Relaxed structures from a DFT study of the aqueous oxidation of the Si-H bond of Si(OH)3-H by peracetic acid; 3 further explicit waters, multistep oxidation

They can include metastable forms and fragments. Learned potentials proposed many of the starting structures.

The reactants' complex (2 C, 14 H, 9 O and 1 Si atoms, singlet), relaxed in B3LYP-D4 in a continuum of water:
26
pbc="F F F"
O -2.856 0.646 1.573
Si -2.234 -0.857 1.435
O -1.74 -1.053 -0.133
O -0.982 -1.165 2.444
H -3.32 -1.785 1.787
O -1.331 1.005 -1.734
O -0.099 0.55 -2.301
C 0.978 0.824 -1.539
C 2.235 0.352 -2.198
O 0.911 1.376 -0.456
O 0.546 -2.393 -0.438
O -1.167 2.64 0.95
O 1.513 -0.631 1.482
H -2.261 1.418 1.363
H 0.957 -2.24 -1.302
H -0.06 -0.94 2.164
H -0.924 -1.609 -0.305
H 2.878 1.228 -2.374
H 2.756 -0.319 -1.499
H 2.037 -0.164 -3.145
H -1.57 0.237 -1.125
H 1.07 -1.853 0.196
H -0.683 2.952 1.73
H -0.488 2.204 0.388
H 2.306 -0.641 2.04
H 1.529 0.217 0.998

The products' complex (2 C, 14 H, 9 O and 1 Si atoms, singlet), relaxed in B3LYP-D4 in a continuum of water:
26
pbc="F F F"
O -1.089 -1.193 0.474
Si -2.095 -0.548 -0.661
O -3.635 -1.093 -0.556
O -1.637 -1.001 -2.154
H -1.296 1.43 0.036
O -2.107 1.062 -0.389
O 0.215 0.18 2.294
C 0.527 1.413 1.956
C 1.37 2.133 2.963
O 0.162 1.921 0.89
O 1.716 1.263 -1.437
O 1.046 -1.165 -2.426
O 0.749 -2.914 -0.327
H -0.45 -1.92 0.206
H -4.188 -0.774 0.172
H -0.666 -1.06 -2.349
H 1.545 1.968 -2.08
H 2.364 1.659 2.992
H 0.928 2.03 3.965
H 1.473 3.19 2.694
H -0.31 -0.299 1.575
H 1.153 1.484 -0.669
H 1.349 -0.275 -2.103
H 1.477 -1.309 -3.282
H 0.414 -3.769 -0.637
H 0.984 -2.414 -1.145

An intermediate (2 C, 14 H, 9 O and 1 Si atoms, singlet), relaxed in B3LYP-D4 in a continuum of water:
26
pbc="F F F"
O -1.608 0.303 1.405
Si -0.148 0.811 0.535
O 0.847 0.401 1.839
O -0.44 -0.365 -0.629
H -0.654 2.189 0.342
O 1.46 1.315 -0.301
O 1.256 2.163 -1.442
C 1.297 1.514 -2.619
C 1.262 2.474 -3.769
O 1.359 0.3 -2.712
O 0.569 -1.899 3.284
O -1.77 -2.045 2.194
O -1.296 -2.906 -0.194
H -1.894 0.929 2.087
H 1.786 0.619 1.728
H 0.241 -0.383 -1.33
H 0.571 -1.7 4.233
H 1.011 3.492 -3.448
H 0.537 2.113 -4.512
H 2.26 2.476 -4.236
H -0.891 -2.128 2.702
H 0.741 -1.035 2.829
H -1.643 -2.534 1.309
H -1.763 -1.017 1.892
H -1.009 -1.992 -0.455
H -2.082 -3.097 -0.729

An intermediate (2 C, 14 H, 9 O and 1 Si atoms, singlet), relaxed in B3LYP-D4 in a continuum of water:
26
pbc="F F F"
O -1.336 0.197 1.771
Si 0.144 0.827 0.826
O 1.082 -0.029 1.901
O -0.351 -0.005 -0.54
H -0.369 2.195 1.05
O 1.519 1.698 0.023
O 2.692 0.906 -0.286
C 2.718 0.424 -1.543
C 4.046 -0.196 -1.851
O 1.774 0.503 -2.309
O -1.629 -2.414 1.949
O -3.623 1.102 0.899
O -2.958 -0.145 -1.41
H -1.433 -0.802 1.852
H 2.038 0.027 1.756
H 0.218 0.168 -1.317
H -1.465 -2.828 1.086
H 4.625 -0.398 -0.941
H 4.607 0.512 -2.484
H 3.885 -1.12 -2.424
H -4.389 0.692 1.33
H -0.976 -2.819 2.543
H -3.557 0.675 0.005
H -2.238 0.563 1.488
H -3.02 0.383 -2.22
H -2.003 -0.116 -1.156
